Relaxed crystal structures

AgSc(SeO4)2 (C2/m), relaxed in r2SCAN:
{"group": "C2/m", "cell": {"a": 8.6, "b": 5.612, "c": 7.314, "beta": 91.47}, "sites": [["Ag", "2a", 0, 0, 0], ["Sc", "2c", 0, 0, 0.5], ["Se", "4i", 0.3528, 0, 0.2693], ["O", "4i", 0.2325, 0, 0.4412], ["O", "4i", 0.2689, 0, 0.069], ["O", "8j", 0.0339, 0.261, 0.7061]]}

Ag6AuSc5(SeO4)12 (C2/m), relaxed in r2SCAN:
{"group": "C2/m", "cell": {"a": 8.662, "b": 16.679, "c": 14.646, "beta": 92.31}, "sites": [["Au", "2a", 0, 0, 0], ["Sc", "4g", 0, 0.3397, 0], ["Sc", "2c", 0, 0, 0.5], ["Sc", "4h", 0, 0.3341, 0.5], ["Ag", "4i", -0.0121, 0, 0.2473], ["Ag", "8j", -0.0051, 0.331, 0.2505], ["Se", "4i", 0.376, 0, 0.882], ["Se", "8j", 0.3526, 0.3341, 0.8913], ["Se", "4i", 0.3451, 0, 0.3847], ["Se", "8j", 0.3485, 0.3331, 0.3838], ["O", "4i", 0.2862, 0, 0.9768], ["O", "8j", 0.2375, 0.3343, 0.9778], ["O", "4i", 0.2308, 0, 0.4722], ["O", "8j", 0.2299, 0.3333, 0.469], ["O", "4i", 0.2776, 0, 0.7853], ["O", "8j", 0.2692, 0.3347, 0.7905], ["O", "4i", 0.2556, 0, 0.286], ["O", "8j", 0.2643, 0.3325, 0.2834], ["O", "8j", 0.0313, 0.0828, 0.1033], ["O", "8j", 0.0115, 0.4173, 0.114], ["O", "8j", 0.0323, 0.7547, 0.0982], ["O", "8j", 0.0375, 0.087, 0.6035], ["O", "8j", 0.0409, 0.42, 0.6036], ["O", "8j", 0.0383, 0.7528, 0.6034]]}

Ag8AuSc7(SeO4)16 (C2/m), relaxed in r2SCAN:
{"group": "C2/m", "cell": {"a": 17.316, "b": 11.161, "c": 14.615, "beta": 92.4}, "sites": [["Au", "2a", 0, 0, 0], ["Sc", "2b", 0, 0.5, 0], ["Sc", "4e", 0.25, 0.25, 0], ["Sc", "2c", 0, 0, 0.5], ["Sc", "2d", 0, 0.5, 0.5], ["Sc", "4f", 0.25, 0.25, 0.5], ["Ag", "4i", -0.0123, 0, 0.2473], ["Ag", "4i", 0.5005, 0, 0.248], ["Ag", "8j", 0.2492, 0.2549, 0.2508], ["Se", "4i", 0.1919, 0, 0.885], ["Se", "4i", 0.6739, 0, 0.8838], ["Se", "8j", 0.425, 0.2555, 0.8897], ["Se", "4i", 0.1717, 0, 0.3856], ["Se", "4i", 0.6742, 0, 0.3842], ["Se", "8j", 0.4248, 0.2499, 0.3839], ["O", "4i", 0.1409, 0, 0.9749], ["O", "4i", 0.6144, 0, 0.9689], ["O", "8j", 0.369, 0.2592, 0.9777], ["O", "4i", 0.1161, 0, 0.4748], ["O", "4i", 0.6151, 0, 0.4696], ["O", "8j", 0.365, 0.2491, 0.4687], ["O", "4i", 0.1474, 0, 0.7846], ["O", "4i", 0.6312, 0, 0.7832], ["O", "8j", 0.3822, 0.2595, 0.7894], ["O", "4i", 0.1246, 0, 0.2881], ["O", "4i", 0.6321, 0, 0.2833], ["O", "8j", 0.3828, 0.251, 0.283], ["O", "8j", 0.014, 0.124, 0.104], ["O", "8j", 0.5196, 0.1338, 0.1009], ["O", "8j", 0.2508, 0.3777, 0.1075], ["O", "8j", 0.2705, 0.1209, 0.104], ["O", "8j", 0.0185, 0.1303, 0.6034], ["O", "8j", 0.5186, 0.1303, 0.6033], ["O", "8j", 0.2711, 0.3801, 0.6038], ["O", "8j", 0.2692, 0.1198, 0.6032]]}

Ag6AuSc5(SeO4)12 (C2/m), relaxed in HSEsol:
{"group": "C2/m", "cell": {"a": 8.755, "b": 16.5, "c": 15.018, "beta": 95.44}, "sites": [["Au", "2a", 0, 0, 0], ["Sc", "4g", 0, 0.3375, 0], ["Sc", "2c", 0, 0, 0.5], ["Sc", "4h", 0, 0.3337, 0.5], ["Ag", "4i", -0.0152, 0, 0.2481], ["Ag", "8j", -0.0046, 0.3403, 0.2509], ["Se", "4i", 0.3659, 0, 0.8863], ["Se", "8j", 0.3417, 0.3357, 0.8964], ["Se", "4i", 0.332, 0, 0.3881], ["Se", "8j", 0.3364, 0.3329, 0.3878], ["O", "4i", 0.2757, 0, 0.9738], ["O", "8j", 0.2318, 0.3348, 0.9775], ["O", "4i", 0.2229, 0, 0.47], ["O", "8j", 0.2218, 0.3336, 0.4671], ["O", "4i", 0.2677, 0, 0.7901], ["O", "8j", 0.2547, 0.3383, 0.798], ["O", "4i", 0.2385, 0, 0.2913], ["O", "8j", 0.2482, 0.3314, 0.2894], ["O", "8j", 0.0421, 0.0825, 0.0962], ["O", "8j", 0.0229, 0.4182, 0.1076], ["O", "8j", 0.0451, 0.7569, 0.0937], ["O", "8j", 0.0525, 0.0872, 0.5994], ["O", "8j", 0.0556, 0.4204, 0.6001], ["O", "8j", 0.0517, 0.7534, 0.5984]]}

TlAg6Sc5(SeO4)12 (C2/m), relaxed in r2SCAN:
{"group": "C2/m", "cell": {"a": 8.566, "b": 16.897, "c": 14.682, "beta": 90.89}, "sites": [["Tl", "2a", 0, 0, 0], ["Sc", "4g", 0, 0.3344, 0], ["Sc", "2c", 0, 0, 0.5], ["Sc", "4h", 0, 0.3331, 0.5], ["Ag", "4i", 0.0032, 0, 0.252], ["Ag", "8j", 0.003, 0.3338, 0.2509], ["Se", "4i", 0.3579, 0, 0.8871], ["Se", "8j", 0.3529, 0.3307, 0.8823], ["Se", "4i", 0.3562, 0, 0.3855], ["Se", "8j", 0.3553, 0.3337, 0.3856], ["O", "4i", 0.2525, 0, 0.9812], ["O", "8j", 0.2356, 0.3343, 0.9704], ["O", "4i", 0.2343, 0, 0.4713], ["O", "8j", 0.2342, 0.3334, 0.4719], ["O", "4i", 0.2629, 0, 0.7913], ["O", "8j", 0.2655, 0.3283, 0.784], ["O", "4i", 0.2739, 0, 0.2856], ["O", "8j", 0.2717, 0.3351, 0.2863], ["O", "8j", 0.0279, 0.091, 0.113], ["O", "8j", 0.0285, 0.4202, 0.1047], ["O", "8j", 0.0359, 0.7505, 0.1036], ["O", "8j", 0.0304, 0.0872, 0.6021], ["O", "8j", 0.0305, 0.4205, 0.6023], ["O", "8j", 0.0322, 0.7538, 0.6029]]}
